Relaxed structures: Im-3m Li(100) on Fm-3m HfB12(100)

9 cells of Li(100) on 4 of HfB12(100), with [010] along [011]; the film is strained by −0.1% and −0.1% in the plane and +0.3% along its normal. The learned potential PET-MAD placed the film on the substrate, for up to three pairs of terminations. DFT then relaxed up to 6 Å on each side of the interface, with the rest of the substrate held and the rest of the film rigid, and the same atoms of each slab alone.

The interface (B144Hf12Li63), relaxed in r2SCAN+rVV10:
219
Lattice="10.4137 0 0 0 10.4137 0 0 0 33.6" pbc="T T F"
B 3.691 0.273 6.742
B 8.898 0.273 6.742
B 4.933 1.516 6.738
B 10.14 1.516 6.738
B 3.691 5.48 6.742
B 8.898 5.48 6.742
B 4.933 6.722 6.738
B 10.14 6.722 6.738
B 2.062 0.059 7.008
B 7.269 0.059 7.008
B 5.146 3.142 7.01
B 10.353 3.142 7.01
B 2.062 5.266 7.008
B 7.269 5.266 7.008
B 5.146 8.348 7.01
B 10.353 8.348 7.01
Hf 2.689 2.523 7.273
Hf 7.896 2.523 7.273
Hf 2.689 7.729 7.273
Hf 7.896 7.729 7.273
B 1.004 4.203 7.883
B 6.211 4.203 7.883
B 1.004 9.41 7.883
B 6.211 9.41 7.883
B 0.925 0.887 7.976
B 6.132 0.887 7.976
B 4.324 4.284 7.981
B 9.53 4.284 7.981
B 0.925 6.094 7.976
B 6.132 6.094 7.976
B 4.324 9.491 7.981
B 9.53 9.491 7.981
B 4.389 0.821 8.234
B 9.595 0.821 8.234
B 4.389 6.028 8.234
B 9.595 6.028 8.234
B 1.727 1.683 9.287
B 6.934 1.683 9.287
B 1.737 3.471 9.251
B 3.525 3.482 9.288
B 6.944 3.471 9.251
B 8.732 3.482 9.288
B 1.727 6.89 9.287
B 6.934 6.89 9.287
B 1.737 8.678 9.251
B 3.525 8.689 9.288
B 6.944 8.678 9.251
B 8.732 8.689 9.288
B 3.52 1.689 9.393
B 8.727 1.689 9.393
B 3.52 6.895 9.393
B 8.727 6.895 9.393
B 0.858 2.616 10.544
B 6.064 2.616 10.544
B 2.59 4.35 10.545
B 7.797 4.35 10.545
B 0.858 7.823 10.544
B 6.064 7.823 10.544
B 2.59 9.557 10.545
B 7.797 9.557 10.545
Hf 5.205 0.003 10.584
Hf 10.412 0.003 10.584
B 2.566 0.817 10.576
B 7.772 0.817 10.576
B 4.39 2.641 10.575
B 9.596 2.641 10.575
Hf 5.205 5.21 10.584
Hf 10.412 5.21 10.584
B 2.566 6.024 10.576
B 7.772 6.024 10.576
B 4.39 7.848 10.575
B 9.596 7.848 10.575
B 1.719 1.719 11.816
B 3.487 1.719 11.816
B 6.926 1.719 11.816
B 8.694 1.719 11.816
B 1.719 3.487 11.816
B 3.487 3.487 11.816
B 6.926 3.487 11.816
B 8.694 3.487 11.816
B 1.719 6.926 11.816
B 3.487 6.926 11.816
B 6.926 6.926 11.816
B 8.694 6.926 11.816
B 1.719 8.694 11.816
B 3.487 8.694 11.816
B 6.926 8.694 11.816
B 8.694 8.694 11.816
B 0.876 0.874 12.991
B 4.308 0.897 13.021
B 6.077 0.872 12.995
B 9.523 0.895 13.016
B 0.895 4.299 13.024
B 4.34 4.332 12.993
B 6.117 4.296 13.041
B 9.536 4.327 13.002
B 0.875 6.078 12.99
B 4.314 6.104 13.02
B 6.08 6.083 13.009
B 9.512 6.1 13.013
B 0.91 9.515 13.031
B 4.332 9.543 13.001
B 6.107 9.509 13.042
B 9.536 9.544 12.996
Hf 2.561 2.582 14.003
Hf 7.828 2.565 14.032
Hf 7.787 7.849 14.028
Hf 2.608 7.854 14.007
B 1.765 5.174 14.25
B 10.385 6.956 14.245
B 0.003 8.662 14.25
B 1.768 0 14.268
B 3.463 0.029 14.286
B 8.654 0.038 14.267
B 5.173 1.743 14.278
B 10.401 1.755 14.274
B 0.022 3.435 14.272
B 5.226 3.445 14.27
B 3.464 5.224 14.264
B 6.96 5.188 14.277
B 8.664 5.232 14.272
B 5.152 6.962 14.289
B 5.209 8.649 14.284
B 6.969 10.408 14.275
B 1.007 6.191 15.449
B 1.018 1.042 15.491
B 6.245 0.989 15.495
B 9.417 4.149 15.491
B 4.215 4.203 15.487
B 6.198 6.264 15.491
B 4.21 9.361 15.517
B 9.366 9.439 15.477
B 9.726 0.712 15.717
B 0.68 4.476 15.743
B 9.73 5.862 15.742
B 0.686 9.749 15.728
B 5.909 9.706 15.725
B 4.533 0.675 15.769
B 5.893 4.55 15.777
B 4.534 5.92 15.772
Li 2.628 5.221 16.247
Li 10.406 7.804 16.167
Li 5.23 2.616 16.321
Li 7.81 5.219 16.262
B 8.448 8.416 16.547
Li 2.659 10.411 16.512
B 1.989 2.008 16.581
B 7.192 1.965 16.604
B 3.262 3.249 16.635
B 8.4 3.25 16.584
B 1.969 7.165 16.569
B 7.176 7.194 16.582
B 3.214 8.405 16.582
B 8.825 1.673 16.78
B 6.856 8.824 16.828
B 1.655 3.616 16.917
B 1.589 8.79 16.879
B 3.63 1.633 17.019
B 6.816 3.626 17.032
B 3.613 6.822 16.994
B 8.83 6.812 16.971
Li 10.283 3.023 17.582
Li 8.265 10.313 17.628
Li 5.682 0.492 17.687
Li 0.584 0.563 17.704
Li 0.449 5.709 17.682
Li 5.62 5.666 17.756
Li 5.087 8.232 17.886
Li 10.166 8.334 18.344
Li 2.778 4.995 18.613
Li 8.213 5.02 18.605
Li 2.386 7.867 18.631
Li 7.737 7.855 18.585
Li 7.881 2.391 18.73
Li 2.453 2.463 18.709
Li 5.187 3.012 18.877
Li 3.29 10.388 19.477
Li 3.97 6.692 20.243
Li 6.899 9.967 20.201
Li 0.126 3.235 20.265
Li 10.361 10.242 20.349
Li 10.304 6.539 20.356
Li 6.894 6.539 20.622
Li 1.758 1.409 21.878
Li 5.229 1.409 21.878
Li 8.701 1.409 21.878
Li 1.758 4.88 21.878
Li 5.229 4.88 21.878
Li 8.701 4.88 21.878
Li 1.758 8.351 21.878
Li 5.229 8.351 21.878
Li 8.701 8.351 21.878
Li 0.022 3.149 23.567
Li 3.493 3.149 23.567
Li 6.965 3.149 23.567
Li 0.022 6.62 23.567
Li 3.493 6.62 23.567
Li 6.965 6.62 23.567
Li 0.022 10.091 23.567
Li 3.493 10.091 23.567
Li 6.965 10.091 23.567
Li 1.759 1.42 25.247
Li 5.231 1.42 25.247
Li 8.702 1.42 25.247
Li 1.759 4.892 25.247
Li 5.231 4.892 25.247
Li 8.702 4.892 25.247
Li 1.759 8.363 25.247
Li 5.231 8.363 25.247
Li 8.702 8.363 25.247
Li 0.024 3.158 27.1
Li 3.495 3.158 27.1
Li 6.966 3.158 27.1
Li 0.024 6.63 27.1
Li 3.495 6.63 27.1
Li 6.966 6.63 27.1
Li 0.024 10.101 27.1
Li 3.495 10.101 27.1
Li 6.966 10.101 27.1

The strained slab of Im-3m Li(100) alone (Li63), relaxed in r2SCAN+rVV10:
63
Lattice="10.4137 0 0 0 10.4137 0 0 0 24" pbc="T T F"
Li 3.459 3.227 6.712
Li 6.93 3.227 6.712
Li 10.401 3.227 6.712
Li 3.459 6.698 6.712
Li 6.93 6.698 6.712
Li 10.401 6.698 6.712
Li 3.459 10.17 6.712
Li 6.93 10.17 6.712
Li 10.401 10.17 6.712
Li 1.723 1.489 8.586
Li 5.194 1.489 8.586
Li 8.665 1.489 8.586
Li 1.723 4.96 8.586
Li 5.194 4.96 8.586
Li 8.665 4.96 8.586
Li 1.723 8.431 8.586
Li 5.194 8.431 8.586
Li 8.665 8.431 8.586
Li 3.458 3.221 10.343
Li 6.93 3.221 10.343
Li 10.401 3.221 10.343
Li 3.458 6.692 10.343
Li 6.93 6.692 10.343
Li 10.401 6.692 10.343
Li 3.458 10.163 10.343
Li 6.93 10.163 10.343
Li 10.401 10.163 10.343
Li 1.723 1.481 12.001
Li 5.194 1.481 12.001
Li 8.665 1.481 12.001
Li 1.723 4.953 12.001
Li 5.194 4.953 12.001
Li 8.665 4.953 12.001
Li 1.723 8.424 12.001
Li 5.194 8.424 12.001
Li 8.665 8.424 12.001
Li 3.458 3.221 13.689
Li 6.929 3.221 13.689
Li 10.4 3.221 13.689
Li 3.458 6.692 13.689
Li 6.929 6.692 13.689
Li 10.4 6.692 13.689
Li 3.458 10.164 13.689
Li 6.929 10.164 13.689
Li 10.4 10.164 13.689
Li 1.724 1.493 15.37
Li 5.195 1.493 15.37
Li 8.666 1.493 15.37
Li 1.724 4.964 15.37
Li 5.195 4.964 15.37
Li 8.666 4.964 15.37
Li 1.724 8.435 15.37
Li 5.195 8.435 15.37
Li 8.666 8.435 15.37
Li 3.459 3.231 17.223
Li 6.93 3.231 17.223
Li 10.402 3.231 17.223
Li 3.459 6.702 17.223
Li 6.93 6.702 17.223
Li 10.402 6.702 17.223
Li 3.459 10.173 17.223
Li 6.93 10.173 17.223
Li 10.402 10.173 17.223

The interface (B144Hf12Li63), relaxed in r2SCAN+rVV10:
219
Lattice="10.4137 0 0 0 10.4137 0 0 0 34.56" pbc="T T F"
B 0.997 0.992 6.595
B 6.204 0.992 6.595
B 4.22 4.213 6.591
B 9.427 4.213 6.591
B 0.997 6.199 6.595
B 6.204 6.199 6.595
B 4.22 9.42 6.591
B 9.427 9.42 6.591
B 4.622 0.585 6.689
B 9.829 0.585 6.689
B 0.588 4.624 6.676
B 5.794 4.624 6.676
B 4.622 5.792 6.689
B 9.829 5.792 6.689
B 0.588 9.831 6.676
B 5.794 9.831 6.676
B 1.96 1.957 7.431
B 7.167 1.957 7.431
B 3.253 3.252 7.43
B 8.46 3.252 7.43
B 1.96 7.164 7.431
B 7.167 7.164 7.431
B 3.253 8.459 7.43
B 8.46 8.459 7.43
B 1.576 3.632 7.641
B 6.783 3.632 7.641
B 1.576 8.839 7.641
B 6.783 8.839 7.641
B 3.636 1.574 7.652
B 8.843 1.574 7.652
B 3.636 6.781 7.652
B 8.843 6.781 7.652
B 2.561 0.844 8.841
B 7.768 0.844 8.841
B 0.848 2.566 8.841
B 4.365 2.642 8.841
B 6.055 2.566 8.841
B 9.572 2.642 8.841
B 2.637 4.362 8.841
B 7.844 4.362 8.841
B 2.561 6.051 8.841
B 7.768 6.051 8.841
B 0.848 7.772 8.841
B 4.365 7.849 8.841
B 6.055 7.772 8.841
B 9.572 7.849 8.841
B 2.637 9.569 8.841
B 7.844 9.569 8.841
Hf 0.002 5.203 9.095
Hf 5.209 5.203 9.095
Hf 0.002 10.409 9.095
Hf 5.209 10.409 9.095
B 1.711 1.711 10.109
B 3.48 1.729 10.106
B 6.918 1.711 10.109
B 8.687 1.729 10.106
B 1.731 3.478 10.112
B 3.499 3.498 10.106
B 6.938 3.478 10.112
B 8.706 3.498 10.106
B 1.711 6.918 10.109
B 3.48 6.936 10.106
B 6.918 6.918 10.109
B 8.687 6.936 10.106
B 1.731 8.685 10.112
B 3.499 8.705 10.106
B 6.938 8.685 10.112
B 8.706 8.705 10.106
B 0.884 0.884 11.309
B 4.323 0.884 11.309
B 6.091 0.884 11.309
B 9.53 0.884 11.309
B 0.884 4.323 11.309
B 4.323 4.323 11.309
B 6.091 4.323 11.309
B 9.53 4.323 11.309
B 0.884 6.091 11.309
B 4.323 6.091 11.309
B 6.091 6.091 11.309
B 9.53 6.091 11.309
B 0.884 9.53 11.309
B 4.323 9.53 11.309
B 6.091 9.53 11.309
B 9.53 9.53 11.309
Hf 7.855 2.664 12.371
Hf 7.842 7.793 12.397
B 1.798 0.004 12.525
B 8.588 0 12.528
B 10.383 1.803 12.53
Hf 2.627 2.598 12.549
B 5.232 3.402 12.528
B 3.428 5.221 12.531
B 7.02 5.205 12.534
B 5.234 7.023 12.53
Hf 2.498 7.735 12.46
B 10.398 8.621 12.529
B 5.263 1.716 12.633
B 10.383 3.485 12.645
B 1.748 5.186 12.609
B 10.377 6.941 12.617
B 3.484 10.373 12.625
B 6.899 0.002 12.663
B 8.705 5.196 12.653
B 5.225 8.712 12.66
B 0.854 0.908 13.726
B 9.427 0.917 13.738
B 4.329 4.331 13.73
B 6.156 4.251 13.741
B 4.333 6.166 13.727
B 0.925 9.508 13.72
B 6.153 6.104 13.754
B 9.488 9.493 13.75
B 4.222 0.987 13.891
B 0.949 6.151 13.879
B 9.513 4.294 14.03
B 0.855 4.38 13.962
B 9.597 6.049 14.002
B 6.172 9.443 14.042
B 5.932 0.739 14.103
B 4.458 9.687 14.075
B 1.627 1.812 14.928
B 8.498 1.765 14.939
B 6.998 3.303 14.938
B 3.417 3.557 14.924
B 3.543 7.093 14.93
B 1.866 8.718 14.915
B 7.061 6.922 14.965
B 8.669 8.564 14.95
B 3.39 1.809 15.155
B 1.786 6.974 15.155
B 1.63 3.589 15.281
B 6.778 1.563 15.449
B 8.731 3.499 15.39
B 8.817 6.801 15.367
B 6.938 8.667 15.41
B 3.627 8.844 15.392
Hf 5.184 5.173 15.771
Hf 0.034 10.387 15.758
Hf 0.32 5.453 16.109
Hf 4.764 0.395 16.275
B 2.21 0.978 16.324
B 5.994 2.938 16.339
B 4.225 2.981 16.33
B 2.895 4.412 16.298
B 2.971 6.18 16.295
B 9.643 8.114 16.303
B 0.98 8.152 16.288
B 2.278 9.616 16.333
B 8.234 0.778 16.383
B 9.43 2.14 16.355
B 0.801 2.243 16.352
B 7.363 4.2 16.367
B 7.438 5.972 16.358
B 6.194 7.309 16.41
B 4.395 7.412 16.399
B 8.32 9.41 16.413
Li 6.558 9.096 17.73
Li 7.273 2.033 17.916
Li 2.306 2.876 17.894
Li 9.117 3.924 17.872
Li 2.857 8.083 17.878
Li 8.386 7.218 17.998
Li 10.268 1.632 18.34
Li 3.349 5.278 18.31
Li 0.136 8.754 18.301
Li 6.789 4.989 18.377
Li 2.199 0.255 18.513
Li 4.863 2.869 18.662
Li 5.208 7.143 18.71
Li 8.338 10.281 19.12
Li 0.984 6.336 19.208
Li 4.87 10.281 19.594
Li 0.743 3.795 20.211
Li 8.361 3.038 20.385
Li 8.997 5.817 20.484
Li 6.758 8.291 21.021
Li 2.946 8.356 20.987
Li 10.304 1.072 21.098
Li 3.021 1.741 21.07
Li 6.171 4.935 21.091
Li 3.263 5.061 21.112
Li 10.081 8.535 21.142
Li 6.449 1.401 21.234
Li 1.346 3.219 23.021
Li 4.817 3.219 23.021
Li 8.288 3.219 23.021
Li 1.346 6.69 23.021
Li 4.817 6.69 23.021
Li 8.288 6.69 23.021
Li 1.346 10.161 23.021
Li 4.817 10.161 23.021
Li 8.288 10.161 23.021
Li 3.081 1.487 24.709
Li 6.552 1.487 24.709
Li 10.024 1.487 24.709
Li 3.081 4.959 24.709
Li 6.552 4.959 24.709
Li 10.024 4.959 24.709
Li 3.081 8.43 24.709
Li 6.552 8.43 24.709
Li 10.024 8.43 24.709
Li 1.347 3.23 26.39
Li 4.818 3.23 26.39
Li 8.29 3.23 26.39
Li 1.347 6.701 26.39
Li 4.818 6.701 26.39
Li 8.29 6.701 26.39
Li 1.347 10.173 26.39
Li 4.818 10.173 26.39
Li 8.29 10.173 26.39
Li 3.083 1.497 28.243
Li 6.554 1.497 28.243
Li 10.025 1.497 28.243
Li 3.083 4.968 28.243
Li 6.554 4.968 28.243
Li 10.025 4.968 28.243
Li 3.083 8.44 28.243
Li 6.554 8.44 28.243
Li 10.025 8.44 28.243
